Relaxed structures: ZnO/Cd0.125Zn0.875O on GaN(0001)

Each layer is strained to the substrate's lattice, and an alloy is one quasirandom cell.

A superlattice of the two layers (Cd4O48Zn44), relaxed in r2SCAN:
96
Lattice="6.364 0 0 -3.182 5.5114 0 0 0 32.1801" pbc="T T T"
O 1.609 0.885 0.636
O 4.755 0.885 0.636
O 3.182 3.668 0.56
O 0 3.663 0.905
Zn 0 1.769 1.34
Zn 3.182 1.841 1.321
Zn -1.642 4.586 1.391
Zn 1.643 4.586 1.391
O 0 1.811 3.303
O 3.182 1.838 3.279
O -1.611 4.589 3.337
O 1.611 4.589 3.337
Zn 1.597 0.92 3.993
Zn 4.767 0.92 3.993
Zn 0 3.66 3.96
Zn 3.182 3.654 4.031
O 1.594 0.918 5.946
O 4.77 0.918 5.946
O 0 3.67 5.926
O 3.182 3.666 5.973
Zn 0 1.838 6.623
Zn 3.182 1.828 6.643
Zn -1.583 4.591 6.625
Zn 1.583 4.591 6.625
O 0 1.838 8.578
O 3.182 1.833 8.593
O -1.588 4.593 8.579
O 1.588 4.593 8.579
Zn 1.587 0.917 9.267
Zn 4.777 0.917 9.267
Zn 0 3.673 9.267
Zn 3.182 3.677 9.257
O 1.587 0.918 11.22
O 4.776 0.918 11.22
O 0 3.674 11.221
O 3.182 3.678 11.208
Zn 0 1.838 11.911
Zn 3.182 1.842 11.887
Zn -1.594 4.591 11.902
Zn 1.594 4.591 11.902
O 3.182 1.853 13.836
O 0 1.845 13.869
O -1.602 4.591 13.853
O 1.602 4.591 13.853
Zn 1.603 0.922 14.52
Zn 4.761 0.922 14.52
Zn 0 3.69 14.532
Zn 3.182 3.671 14.562
O 1.692 0.89 16.457
O 4.672 0.89 16.457
O 3.182 3.664 16.529
O 0 3.799 16.474
Zn -1.604 4.614 17.194
Zn 1.604 4.614 17.194
Zn 3.182 1.84 17.255
Cd 0 1.847 17.364
O -1.697 4.687 19.147
O 1.697 4.687 19.147
O 3.182 1.85 19.248
O 0 1.784 19.497
Zn 3.182 3.698 19.929
Zn 1.629 0.919 20.021
Zn 4.735 0.919 20.021
Cd 0 3.817 20.142
O 3.182 3.664 21.914
O 1.606 0.878 21.99
O 4.758 0.878 21.99
O 0 3.654 22.278
Zn 0 1.759 22.712
Zn 3.182 1.838 22.662
Zn -1.647 4.581 22.754
Zn 1.647 4.581 22.754
O 3.182 1.844 24.617
O 0 1.807 24.682
O -1.624 4.582 24.699
O 1.624 4.582 24.699
Zn 1.612 0.917 25.348
Zn 4.752 0.917 25.348
Zn 0 3.667 25.307
Zn 3.182 3.638 25.413
O 1.701 0.886 27.283
O 4.663 0.886 27.283
O 0 3.785 27.264
O 3.182 3.652 27.371
Zn -1.593 4.603 28.007
Zn 1.593 4.603 28.007
Zn 3.182 1.833 28.103
Cd 0 1.839 28.175
O -1.697 4.687 29.964
O 1.697 4.687 29.963
O 3.182 1.848 30.085
O 0 1.777 30.31
Zn 3.182 3.699 30.75
Zn 1.626 0.914 30.85
Zn 4.738 0.914 30.849
Cd 0 3.811 30.95

A superlattice of the two layers (Cd3O48Zn45), relaxed in r2SCAN:
96
Lattice="6.364 0 0 -3.182 5.5114 0 0 0 32.1801" pbc="T T T"
O 0 1.81 0.648
O 3.182 1.835 0.612
O -1.61 4.59 0.674
O 1.61 4.59 0.674
Zn 1.598 0.919 1.342
Zn 4.766 0.919 1.342
Zn 0 3.661 1.305
Zn 3.182 3.652 1.368
O 1.595 0.919 3.299
O 4.769 0.919 3.299
O 0 3.67 3.276
O 3.182 3.667 3.317
Zn 0 1.839 3.979
Zn 3.182 1.832 4.001
Zn -1.584 4.59 3.98
Zn 1.584 4.59 3.98
O 0 1.838 5.938
O -1.589 4.592 5.939
O 1.589 4.592 5.939
O 3.182 1.836 5.954
Zn 1.588 0.917 6.63
Zn 4.776 0.917 6.63
Zn 0 3.674 6.63
Zn 3.182 3.677 6.627
O 1.589 0.918 8.587
O 4.775 0.918 8.587
O 0 3.674 8.587
O 3.182 3.677 8.585
Zn 0 1.838 9.276
Zn 3.182 1.838 9.265
Zn -1.591 4.592 9.275
Zn 1.591 4.592 9.275
O 0 1.839 11.233
O 3.182 1.838 11.22
O -1.59 4.592 11.234
O 1.59 4.592 11.234
Zn 1.595 0.921 11.914
Zn 4.769 0.921 11.914
Zn 0 3.674 11.927
Zn 3.182 3.669 11.916
O 1.603 0.927 13.87
O 4.761 0.927 13.87
O 0 3.676 13.891
O 3.182 3.659 13.872
Zn -1.6 4.6 14.548
Zn 1.6 4.6 14.548
Zn 0 1.826 14.555
Zn 3.182 1.835 14.601
O 0 1.732 16.497
O -1.688 4.652 16.49
O 1.688 4.652 16.49
O 3.182 1.833 16.578
Zn 1.585 0.918 17.265
Zn 4.779 0.918 17.265
Zn 3.182 3.676 17.251
Cd 0 3.684 17.39
O 1.585 0.905 19.244
O 4.779 0.905 19.244
O 3.182 3.668 19.227
O 0 3.662 19.536
Zn 3.182 1.831 19.935
Zn 0 1.776 20.028
Zn -1.64 4.602 20.015
Zn 1.64 4.602 20.015
O 3.182 1.848 21.899
O 0 1.816 21.99
O -1.62 4.594 21.969
O 1.62 4.594 21.969
Zn 1.617 0.921 22.645
Zn 4.748 0.921 22.645
Zn 0 3.682 22.601
Zn 3.182 3.651 22.688
O 1.7 0.887 24.584
O 4.664 0.887 24.584
O 0 3.791 24.561
O 3.182 3.656 24.657
Zn -1.595 4.604 25.313
Zn 1.595 4.604 25.313
Zn 3.182 1.838 25.403
Cd 0 1.846 25.478
O -1.695 4.683 27.276
O 1.695 4.683 27.276
O 3.182 1.848 27.396
O 0 1.778 27.618
Zn 3.182 3.699 28.069
Zn 1.625 0.913 28.162
Zn 4.739 0.913 28.162
Cd 0 3.809 28.277
O 1.607 0.884 30.136
O 4.757 0.884 30.136
O 3.182 3.668 30.067
O 0 3.659 30.416
Zn 3.182 1.839 30.825
Zn 0 1.765 30.86
Zn -1.642 4.587 30.904
Zn 1.642 4.587 30.904
